Relaxed structures from a DFT study of these cases:
- Ge on In's site with added H near the interface of amorphous HfO2 on amorphous In3GaZn2O8
- Ge on In's site near the interface of amorphous HfO2 on amorphous In3GaZn2O8

They can include metastable forms and reference structures, such as a clean host or a free molecule. Learned potentials proposed many of the starting structures, and made any amorphous part.

A periodic cell (Ga10GeHf40In29O160Zn20, charge +1), relaxed in r2SCAN:
260
Lattice="11 0 0 0 11 0 0 0 26.6804" pbc="T T T"
O 4.344 5.756 0.329
In 1.718 9.264 0.265
O 5.059 0.031 0.516
Ga 0.836 4.097 0.749
O 3.471 8.276 0.72
O 10.504 5.405 0.915
In 9.624 1.849 0.954
Zn 5.04 1.895 1.091
O 0.397 7.8 1.13
O 7.004 5.311 1.42
Zn 6.896 7.396 1.422
O 7.405 9.668 1.473
O 8.844 7.35 1.586
In 9.596 9.402 1.785
O 0.574 2.629 1.921
O 0.68 10.239 1.89
In 1.875 0.975 1.976
O 1.937 5.068 1.987
In 4.854 9.521 1.955
In 3.648 6.524 2.111
Zn 7.199 0.441 2.245
In 8.877 5.265 2.341
O 3.557 2.18 2.436
Zn 5.912 4.134 2.437
Ga 0.722 6.466 2.411
O 9.214 0.421 2.471
O 6.421 2.292 2.495
O 9.138 3.206 2.783
O 5.379 7.624 2.759
O 3.113 10.428 2.922
Zn 3.017 3.823 3.313
O 2.101 7.362 3.295
O 4.597 5.034 3.461
O 5.767 10.731 3.53
O 10.495 5.928 3.668
In 1.507 9.272 3.674
Zn 4.217 0.865 3.842
O 10.238 9.1 3.881
Zn 7.722 2.441 3.963
In 10.993 3.4 3.999
O 7.874 5.624 4.245
O 0.678 1.291 4.266
In 9.924 0.146 4.494
In 5.753 6.579 4.659
In 9.214 7.386 4.651
O 1.848 3.992 4.809
O 7.982 0.698 4.942
O 7.26 8.094 4.901
In 6.619 9.954 5.301
O 3.479 1.363 5.505
O 3.808 6.929 5.641
O 7.035 3.1 5.687
O 9.793 3.68 5.662
O 1.825 9.392 5.729
Ga 8.079 4.648 5.854
In 1.519 1.097 6.228
In 2.593 5.296 6.252
O 4.725 9.736 6.32
O 6.277 5.5 6.368
O 10.607 0.039 6.502
O 9.896 7.903 6.543
Ga 3.324 8.502 6.455
Ga 4.253 0.436 6.911
Zn 5.468 3.606 6.874
Zn 0.288 9.173 6.95
In 7.615 1.43 6.951
O 7.424 10.359 7.203
O 5.554 1.604 7.441
O 8.769 5.295 7.478
O 3.821 4.289 7.555
O 1.043 5.492 7.584
In 10.575 3.959 7.682
O 2.739 0.292 7.932
O 0.84 2.215 7.928
Ga 9.132 7.035 7.93
O 9.054 2.329 8.092
Zn 6.424 6.029 8.181
O 2.776 8.082 8.16
In 10.299 0.584 8.552
O 7.505 7.534 8.765
O 0.469 9.776 8.819
O 6.308 4.154 8.876
Zn 1.48 6.779 9.003
In 7.008 9.667 9.084
Zn 2.161 1.843 9.333
O 10.38 7.003 9.277
Zn 5.41 1.293 9.446
In 2.625 9.697 9.493
In 4.302 4.469 9.594
O 4.973 10.363 9.617
O 7.278 1.213 9.726
O 9.029 10.022 9.723
In 8.002 3.345 9.767
O 10.035 4.218 9.807
O 3.979 2.436 9.891
O 5.2 6.52 10.029
Ga 10.477 8.809 10.229
O 2.799 5.854 10.382
O 10.437 1.159 10.527
O 1.249 8.088 10.638
O 2.379 0.321 10.801
Ga 9.803 5.89 10.772
In 7.063 7.084 11.023
O 1.662 2.941 11.138
O 8.005 5.253 11.184
O 6.718 9.11 11.191
In 8.518 0.536 11.265
Ge 3.941 7.004 11.314
O 9.183 7.649 11.342
O 3.705 8.753 11.373
Ga 5.158 10.047 11.546
In 10.605 2.998 11.569
O 8.493 2.672 11.779
Zn 0.775 0.349 11.854
In 3.567 1.877 11.929
O 4.058 4.038 12.094
In 2.026 4.749 12.101
O 10.796 9.683 12.111
O 5.427 0.841 12.222
O 10.893 5.227 12.162
O 5.358 6.725 12.551
In 1.339 8.267 12.709
Zn 8.02 4.182 12.908
O 2.792 6.616 12.914
O 10.824 1.5 13.145
In 9.148 8.782 13.116
O 8.088 10.695 13.089
Ga 4.937 5.051 13.319
O 2.604 0.987 13.576
O 5.139 9.809 13.594
O 6.38 4.098 13.839
O 10.738 7.453 13.84
O 1.239 3.923 13.952
O 7.716 7.645 14.021
Zn 5.881 8.059 14.001
Hf 6.324 0.402 14.219
Zn 3.344 10.354 14.343
O 9.168 4.567 14.415
Hf 10.941 5.548 14.375
Zn 9.739 0.708 14.649
O 2.269 8.706 14.574
Hf 1.163 2.011 14.695
O 4.272 5.304 15.029
O 5.202 1.922 15.11
O 8.034 0.49 15.416
Hf 3.157 7.047 15.421
O 0.456 10.925 15.371
Zn 8.257 6.701 15.569
O 10.415 2.417 15.654
O 4.938 7.97 15.685
Hf 5.798 3.898 15.819
O 1.478 5.947 15.768
O 5.786 10.704 16.115
O 2.448 2.34 16.229
O 9.986 5.949 16.242
O 3.079 10.682 16.279
O 7.462 2.838 16.425
Hf 9.252 3.859 16.441
O 6.909 5.476 16.398
Hf 1.314 9.753 16.705
Hf 4.311 1.169 16.847
O 7.667 7.961 17.037
Hf 5.838 8.945 17.224
Hf 7.806 0.953 17.344
O 2.512 7.84 17.264
O 4.587 3.419 17.357
O 10.805 8.283 17.376
O 0.164 4.126 17.566
Hf 0.641 6.393 17.63
O 9.498 10.705 17.665
Hf 2.058 3.321 17.907
O 9.259 2.112 18.238
O 8.647 4.68 18.211
O 5.937 1.278 18.285
Hf 9.055 8.824 18.342
Hf 7.085 6.032 18.364
O 5.319 7.403 18.442
O 4.503 9.928 18.518
O 7.235 10.052 18.513
O 1.281 10.689 18.479
O 3.362 1.853 18.671
O 2.191 5.206 18.692
O 0.905 2.164 19.125
Hf 10.49 0.591 19.243
O 5.99 4.803 19.329
Hf 5.234 2.994 19.445
Hf 10.077 3.71 19.433
Hf 3.629 8.177 19.405
O 10.695 5.896 19.489
O 8.353 7.213 19.495
O 1.52 7.752 19.752
O 10.023 9.506 20
Hf 5.909 10.727 20.042
Hf 2.502 0.695 20.116
O 6.838 2.423 20.482
Hf 1.545 5.807 20.632
O 3.647 6.58 20.648
O 4.524 1.059 20.731
O 9.828 1.976 20.703
O 8.721 4.521 20.72
O 2.726 9.738 20.75
O 5.084 9.058 20.907
O 0.634 0.208 21.014
O 0.496 4.022 21.036
O 4.294 3.701 21.135
Hf 9.306 6.364 21.147
Hf 0.711 9.093 21.202
O 7.343 10.667 21.382
O 2.299 1.951 21.727
O 0.115 7.001 21.872
Hf 7.502 3.478 21.974
Hf 0.312 2.171 22.094
O 8.036 7.625 22.09
Hf 4.41 5.506 22.223
O 6.425 5.202 22.377
O 2.269 5.658 22.529
Hf 3.912 9.153 22.61
Hf 4.155 2.168 22.662
Hf 8.216 9.537 22.668
O 1.972 8.579 22.829
O 10.231 9.41 22.799
O 4.196 0.054 23.117
O 8.876 5.387 23.076
O 6.199 2.367 23.24
O 8.911 2.625 23.266
O 4.812 7.38 23.268
O 4.041 4.067 23.625
O 0.604 0.693 23.725
O 0.444 3.275 23.819
Hf 7.268 6.594 23.8
Hf 1.356 6.877 23.828
O 7.279 8.656 24.264
O 8.621 10.931 24.25
Hf 9.727 4.224 24.545
O 3.218 1.856 24.565
Hf 7.532 1.713 24.674
Hf 10.513 10.263 24.695
O 6.136 0.201 24.921
O 10.939 5.922 24.911
O 3.757 9.213 24.855
O 5.761 5.802 24.995
O 2.809 6.313 25.048
O 0.588 8.516 25.241
Hf 4.128 0.137 25.267
Hf 1.175 1.91 25.273
O 8.046 3.518 25.482
O 8.411 6.266 25.489
Hf 3.861 4.325 25.6
Hf 4.492 7.391 25.593
Hf 7.283 9.901 26.073
O 10.843 0.584 26.201
O 10.601 3.139 26.201
O 9.289 9.16 26.217
O 2.173 3.519 26.293
Zn 6.763 4.692 26.299
O 5.293 3.159 26.357
Hf 10.031 7.122 26.358
O 2.382 0.324 26.507
O 7.932 0.974 26.637
O 6.044 8.301 26.555

A periodic cell (Ga10GeHf40In29O160Zn20, net moment 1 μB), relaxed in r2SCAN:
260
Lattice="11 0 0 0 11 0 0 0 26.6804" pbc="T T T"
O 4.335 5.722 0.327
In 1.724 9.248 0.281
O 5.047 0.003 0.525
Ga 0.838 4.075 0.747
O 3.476 8.249 0.732
In 9.621 1.829 0.949
O 10.509 5.383 0.912
Zn 5.033 1.876 1.073
O 0.414 7.763 1.129
O 6.981 5.301 1.431
Zn 6.907 7.401 1.427
O 7.425 9.632 1.47
O 8.859 7.331 1.588
In 9.627 9.377 1.808
O 0.559 2.61 1.908
O 0.714 10.183 1.933
O 1.93 5.023 2.026
In 4.844 9.502 1.972
In 1.849 0.943 2.051
In 3.656 6.487 2.11
Zn 7.221 0.415 2.224
In 8.868 5.26 2.326
O 3.542 2.165 2.411
Ga 0.732 6.448 2.42
O 9.236 0.394 2.48
O 6.38 2.255 2.522
Zn 5.91 4.109 2.463
O 9.108 3.195 2.745
O 5.383 7.601 2.765
O 3.134 10.405 2.995
Zn 3.008 3.783 3.343
O 2.124 7.317 3.32
O 4.58 5.009 3.487
O 5.81 10.699 3.528
O 10.512 5.876 3.678
Zn 4.303 0.894 3.79
In 1.565 9.225 3.782
O 10.29 9.075 3.92
Zn 7.732 2.413 3.956
In 10.962 3.426 3.954
O 0.707 1.298 4.22
O 7.877 5.627 4.229
In 9.975 0.132 4.517
In 5.782 6.568 4.648
In 9.248 7.369 4.689
O 1.848 3.829 4.895
O 7.283 8.081 4.932
O 8.035 0.701 4.958
In 6.668 9.956 5.307
O 3.556 1.418 5.443
O 9.763 3.652 5.63
O 7.02 3.1 5.666
Ga 8.061 4.651 5.837
O 3.887 6.875 5.768
O 1.887 9.134 5.87
In 1.573 1.424 6.164
In 2.623 5.237 6.247
O 6.289 5.491 6.366
O 4.764 9.746 6.368
O 10.755 0.11 6.519
O 9.866 7.993 6.583
Ga 3.453 8.445 6.571
Ga 4.276 0.478 6.856
Zn 5.467 3.615 6.868
In 7.633 1.463 6.954
Zn 0.299 9.223 6.976
O 7.458 10.391 7.205
O 5.571 1.622 7.446
O 8.8 5.356 7.419
O 0.966 5.557 7.428
In 10.516 4.002 7.646
O 3.808 4.231 7.583
O 2.725 0.433 7.832
O 0.861 2.353 7.938
Ga 9.065 7.093 7.926
O 9.071 2.372 8.093
Zn 6.3 6.125 8.146
In 10.355 0.648 8.54
O 3.115 8.118 8.466
O 7.465 7.574 8.757
O 6.337 4.218 8.871
O 0.536 9.746 8.898
Zn 1.177 6.505 9.039
In 6.998 9.7 9.066
O 10.313 7.106 9.319
Zn 5.432 1.314 9.443
Zn 2.132 2.07 9.383
In 2.663 10.021 9.401
In 4.383 4.43 9.647
O 4.939 10.411 9.588
O 7.292 1.302 9.725
O 9.034 10.113 9.664
In 8.027 3.418 9.777
O 10.04 4.323 9.799
O 5.103 6.638 9.796
O 3.999 2.423 9.923
O 2.744 5.684 10.15
Ge 3.468 7.397 10.168
Ga 10.363 8.872 10.198
O 10.46 1.229 10.511
O 1.597 7.786 10.597
O 2.358 0.459 10.813
Ga 9.717 5.945 10.844
O 1.681 3.033 11.142
In 6.896 7.124 11.059
O 6.733 9.192 11.136
O 7.937 5.307 11.183
In 8.52 0.626 11.251
O 3.73 8.764 11.32
O 9.097 7.707 11.354
In 10.647 3.069 11.631
Ga 5.148 10.041 11.556
Zn 0.752 0.354 11.836
O 8.546 2.747 11.778
O 10.938 9.566 11.925
In 3.603 1.921 11.977
O 4.109 4.104 12.04
In 2.097 4.834 12.091
O 10.908 5.294 12.142
O 5.448 0.845 12.213
O 5.526 6.754 12.625
In 1.443 8.222 12.697
Zn 8.073 4.247 12.934
O 10.815 1.456 13.129
In 9.204 8.822 13.13
O 8.185 10.746 13.067
Ga 5.053 5.123 13.237
O 2.27 6.414 13.441
O 2.624 0.999 13.587
O 5.146 9.809 13.583
O 6.406 4.02 13.78
O 1.187 3.851 13.893
O 10.748 7.545 13.869
Zn 5.874 8.027 14.032
Hf 6.332 0.384 14.222
O 7.762 7.9 14.212
O 9.274 4.652 14.382
Hf 0.102 5.63 14.374
Zn 3.368 10.358 14.369
Zn 9.717 0.688 14.649
O 2.297 8.738 14.593
Hf 1.147 1.991 14.694
O 4.343 5.289 14.969
O 5.22 1.91 15.08
O 8.019 0.433 15.429
Hf 3.125 6.954 15.369
O 0.433 10.9 15.353
O 10.379 2.396 15.646
Zn 8.353 6.754 15.57
O 4.883 7.949 15.696
Hf 5.834 3.9 15.758
O 1.542 5.803 15.939
O 5.745 10.693 16.106
O 2.437 2.375 16.215
O 10.059 5.986 16.242
O 6.99 5.456 16.339
O 3.051 10.731 16.298
O 7.506 2.828 16.385
Hf 9.274 3.905 16.392
Hf 1.321 9.735 16.686
Hf 4.317 1.203 16.826
O 7.634 7.921 17.092
Hf 5.807 8.921 17.204
Hf 7.806 0.959 17.345
O 4.647 3.395 17.312
O 2.456 7.846 17.267
O 10.776 8.297 17.396
O 0.123 4.091 17.59
Hf 0.648 6.434 17.686
O 9.486 10.695 17.674
Hf 2.01 3.325 17.9
O 8.646 4.668 18.194
O 5.932 1.272 18.278
O 9.233 2.079 18.29
Hf 7.099 6.021 18.325
O 5.285 7.379 18.429
Hf 9.025 8.822 18.355
O 4.487 9.902 18.521
O 7.218 10.047 18.508
O 1.27 10.669 18.478
O 3.352 1.881 18.663
O 2.186 5.17 18.745
O 0.891 2.139 19.131
Hf 10.476 0.568 19.254
O 5.981 4.803 19.296
Hf 5.23 2.998 19.42
Hf 10.053 3.681 19.434
Hf 3.605 8.152 19.378
O 10.682 5.865 19.512
O 8.345 7.185 19.504
O 1.484 7.715 19.739
O 9.998 9.49 20.02
Hf 5.898 10.705 20.032
Hf 2.496 0.676 20.085
O 6.818 2.417 20.484
O 4.51 1.035 20.717
O 9.82 1.948 20.731
O 8.698 4.501 20.719
Hf 1.528 5.774 20.654
O 3.625 6.586 20.669
O 2.715 9.708 20.734
O 5.083 9.04 20.905
O 0.638 0.183 21.017
O 4.294 3.689 21.127
O 0.478 3.995 21.052
Hf 9.295 6.34 21.148
Hf 0.704 9.072 21.198
O 7.329 10.649 21.384
O 2.3 1.928 21.712
O 0.104 6.979 21.888
Hf 7.492 3.457 21.979
Hf 0.319 2.144 22.094
O 8.034 7.609 22.097
Hf 4.405 5.486 22.214
O 6.419 5.184 22.379
O 2.264 5.628 22.544
Hf 4.149 2.142 22.646
Hf 3.91 9.127 22.593
Hf 8.214 9.523 22.666
O 1.968 8.557 22.823
O 10.228 9.397 22.805
O 4.19 0.027 23.113
O 8.865 5.361 23.082
O 6.19 2.343 23.245
O 8.891 2.604 23.283
O 4.815 7.359 23.273
O 4.038 4.043 23.615
O 0.608 0.667 23.737
O 0.439 3.244 23.821
Hf 7.263 6.576 23.803
Hf 1.353 6.861 23.831
O 7.282 8.639 24.265
O 8.614 10.914 24.263
Hf 9.727 4.194 24.545
O 3.217 1.834 24.561
Hf 7.516 1.699 24.687
Hf 10.512 10.239 24.701
O 6.129 0.176 24.931
O 10.934 5.899 24.906
O 3.752 9.187 24.856
O 5.757 5.777 24.998
O 2.807 6.293 25.05
O 0.591 8.493 25.247
Hf 4.12 0.11 25.266
Hf 1.178 1.88 25.286
O 8.049 3.497 25.504
O 8.407 6.255 25.496
Hf 3.865 4.297 25.588
Hf 4.488 7.368 25.593
Hf 7.289 9.873 26.073
O 10.838 0.555 26.213
O 10.604 3.115 26.195
O 9.295 9.135 26.218
O 5.303 3.126 26.332
O 2.172 3.509 26.286
Zn 6.763 4.679 26.309
Hf 10.037 7.103 26.354
O 2.378 0.302 26.509
O 6.046 8.275 26.549
O 7.917 0.95 26.656

A periodic cell (Ga10GeHf40In29O160Zn20, net moment 1 μB), relaxed in r2SCAN:
260
Lattice="11 0 0 0 11 0 0 0 26.6804" pbc="T T T"
O 4.327 5.719 0.326
In 1.707 9.224 0.253
O 5.043 0.003 0.515
Ga 0.827 4.065 0.732
O 3.454 8.241 0.727
In 9.608 1.814 0.94
O 10.496 5.375 0.917
Zn 5.05 1.871 1.068
O 0.39 7.76 1.13
O 6.967 5.29 1.417
Zn 6.886 7.375 1.402
O 7.404 9.623 1.463
O 8.835 7.315 1.58
In 9.582 9.368 1.797
O 0.565 2.58 1.893
In 4.837 9.49 1.944
O 0.668 10.191 1.886
In 1.869 0.921 1.959
O 1.91 5.02 2
In 3.623 6.484 2.099
Zn 7.195 0.418 2.201
In 8.847 5.239 2.316
O 3.541 2.145 2.382
Zn 5.902 4.094 2.443
Ga 0.693 6.424 2.41
O 9.199 0.388 2.496
O 6.374 2.247 2.551
O 9.088 3.168 2.699
O 5.362 7.592 2.746
O 3.107 10.393 2.947
Zn 2.993 3.766 3.286
O 2.079 7.31 3.301
O 4.56 4.989 3.452
O 5.789 10.687 3.503
O 10.47 5.862 3.678
In 1.492 9.229 3.675
Zn 4.275 0.873 3.773
In 10.947 3.346 3.9
O 10.232 9.049 3.903
Zn 7.74 2.39 3.991
O 0.649 1.238 4.235
O 7.813 5.585 4.206
In 9.91 0.091 4.526
In 5.749 6.546 4.607
In 9.224 7.33 4.698
O 1.805 3.835 4.799
O 7.267 8.046 4.929
O 7.984 0.666 5.02
In 6.644 9.922 5.279
O 3.514 1.405 5.425
O 9.59 3.507 5.482
O 3.81 6.836 5.621
O 6.919 3.046 5.706
Ga 7.934 4.622 5.816
O 1.806 9.214 5.752
In 1.534 1.207 6.155
In 2.571 5.2 6.178
O 4.711 9.721 6.221
Ga 3.377 8.446 6.339
O 6.226 5.483 6.351
O 10.665 0.017 6.537
O 9.847 7.912 6.612
Ga 4.238 0.423 6.806
Zn 5.377 3.57 6.87
In 7.528 1.405 7.017
Zn 0.289 9.138 6.978
O 0.81 5.367 7.237
O 7.291 10.333 7.261
In 10.411 3.799 7.403
O 8.77 5.276 7.391
O 5.473 1.57 7.496
O 3.758 4.273 7.589
O 2.696 0.292 7.78
O 0.816 2.25 7.883
Ga 9.117 6.99 7.979
O 9.016 2.327 8.108
Zn 6.338 6.073 8.139
O 3.052 8.108 8.162
In 10.325 0.583 8.551
O 7.499 7.489 8.831
O 6.323 4.193 8.865
O 0.488 9.681 8.899
Zn 0.775 5.578 9.109
In 6.908 9.616 9.129
Zn 2.059 2.088 9.365
O 10.422 7.059 9.373
Zn 5.349 1.162 9.481
In 2.602 9.992 9.452
Ge 3.337 7.165 9.626
O 7.215 1.317 9.72
In 4.369 4.359 9.662
O 4.998 6.564 9.691
O 8.958 10.097 9.664
In 8.027 3.432 9.763
O 10.17 4.39 9.754
O 4.764 10.284 9.764
O 3.967 2.374 9.893
O 2.511 5.606 9.947
Ga 10.292 8.868 10.182
O 10.396 1.233 10.501
O 2.218 0.59 10.696
O 2.411 8.18 10.673
Ga 9.704 5.992 10.913
O 1.68 3.161 11.094
In 6.898 7.132 11.134
In 8.453 0.65 11.23
O 7.949 5.312 11.155
O 6.573 9.168 11.181
O 9.066 7.755 11.338
In 10.678 3.077 11.63
O 8.571 2.793 11.748
Zn 0.702 0.331 11.807
O 0.062 9.475 11.836
Ga 5.045 10.08 11.806
In 3.588 1.907 11.937
O 4.125 4.203 11.935
In 2.118 4.902 12.147
O 10.923 5.352 12.156
O 5.489 0.9 12.263
O 3.347 9.735 12.494
O 5.462 6.825 12.615
In 1.718 8.415 12.792
Zn 8.111 4.27 12.957
O 8.325 10.749 13.044
O 10.911 1.503 13.119
In 9.306 8.834 13.147
Ga 5.051 5.166 13.217
O 2.343 6.505 13.458
O 2.721 1.242 13.651
O 6.412 4.057 13.731
O 5.542 9.85 13.794
O 1.227 3.962 13.912
O 10.874 7.637 13.859
O 7.868 7.693 14.043
Zn 5.996 7.996 14.097
Hf 6.474 0.482 14.271
Zn 3.426 10.429 14.314
O 9.306 4.717 14.386
Hf 0.138 5.729 14.408
Zn 9.837 0.741 14.65
Hf 1.234 2.102 14.713
O 2.253 8.71 14.9
O 4.372 5.291 14.958
O 5.238 1.948 15.109
O 8.168 0.41 15.418
O 0.549 10.982 15.353
Hf 3.186 6.974 15.473
O 10.421 2.457 15.628
Zn 8.378 6.739 15.57
Hf 5.862 3.908 15.738
O 4.959 7.972 15.732
O 1.574 5.841 15.98
O 2.481 2.437 16.263
O 7.55 2.812 16.325
O 7.016 5.463 16.344
O 10.094 6.019 16.269
O 3.186 10.765 16.252
O 5.949 10.844 16.257
Hf 9.3 3.926 16.394
Hf 1.417 9.761 16.627
Hf 4.393 1.25 16.867
O 7.682 7.971 17.041
Hf 5.857 8.982 17.233
Hf 7.828 0.932 17.331
O 4.745 3.429 17.338
O 2.598 7.795 17.412
O 10.874 8.328 17.383
O 0.138 4.103 17.617
Hf 0.69 6.454 17.733
O 9.528 10.694 17.656
Hf 2.016 3.338 17.953
O 8.646 4.656 18.201
O 9.258 2.071 18.285
Hf 7.107 6.043 18.329
Hf 9.087 8.824 18.326
O 5.99 1.311 18.352
O 5.366 7.426 18.462
O 1.352 10.693 18.468
O 4.519 9.933 18.552
O 7.277 10.045 18.556
O 3.4 1.925 18.692
O 2.209 5.178 18.782
Hf 10.52 0.559 19.239
O 0.917 2.135 19.151
O 6.011 4.852 19.349
Hf 5.271 3.034 19.446
Hf 10.046 3.671 19.44
Hf 3.615 8.152 19.354
O 10.688 5.867 19.526
O 8.38 7.197 19.479
O 1.472 7.707 19.759
O 10.038 9.492 20
Hf 2.54 0.662 20.073
Hf 5.949 10.735 20.065
O 6.84 2.46 20.532
O 4.541 1.047 20.744
O 9.847 1.927 20.724
O 8.716 4.503 20.735
Hf 1.529 5.774 20.676
O 3.632 6.615 20.684
O 2.75 9.686 20.733
O 0.679 0.172 21.009
O 5.152 9.084 20.959
O 4.292 3.705 21.136
O 0.489 3.99 21.054
Hf 9.298 6.348 21.142
Hf 0.724 9.072 21.201
O 7.389 10.715 21.407
O 2.321 1.924 21.707
O 0.097 6.971 21.911
Hf 7.503 3.494 22.02
Hf 0.344 2.134 22.075
O 8.031 7.612 22.091
Hf 4.402 5.494 22.215
O 6.411 5.206 22.389
Hf 4.156 2.149 22.646
O 2.268 5.63 22.558
Hf 3.926 9.129 22.584
Hf 8.214 9.527 22.664
O 1.971 8.553 22.827
O 10.225 9.402 22.799
O 4.187 0.028 23.119
O 8.845 5.352 23.093
O 6.192 2.363 23.271
O 8.895 2.599 23.297
O 4.816 7.361 23.294
O 4.036 4.048 23.621
O 0.613 0.657 23.728
O 0.443 3.237 23.813
Hf 7.249 6.586 23.802
Hf 1.342 6.864 23.831
O 7.273 8.645 24.263
O 8.61 10.91 24.271
Hf 9.73 4.183 24.54
O 3.215 1.836 24.563
Hf 7.514 1.697 24.688
Hf 10.505 10.242 24.692
O 6.126 0.174 24.924
O 10.922 5.895 24.91
O 3.737 9.187 24.863
O 5.75 5.774 25
O 2.79 6.29 25.06
O 0.573 8.488 25.238
Hf 4.118 0.108 25.255
Hf 1.174 1.883 25.267
O 8.06 3.489 25.518
O 8.385 6.266 25.501
Hf 3.863 4.292 25.59
Hf 4.473 7.362 25.582
Hf 7.276 9.868 26.063
O 10.828 0.564 26.201
O 10.605 3.113 26.192
O 9.286 9.134 26.219
O 5.306 3.126 26.335
O 2.173 3.493 26.29
Zn 6.764 4.674 26.292
Hf 10.018 7.098 26.352
O 2.367 0.287 26.498
O 6.023 8.279 26.547
O 7.899 0.942 26.666
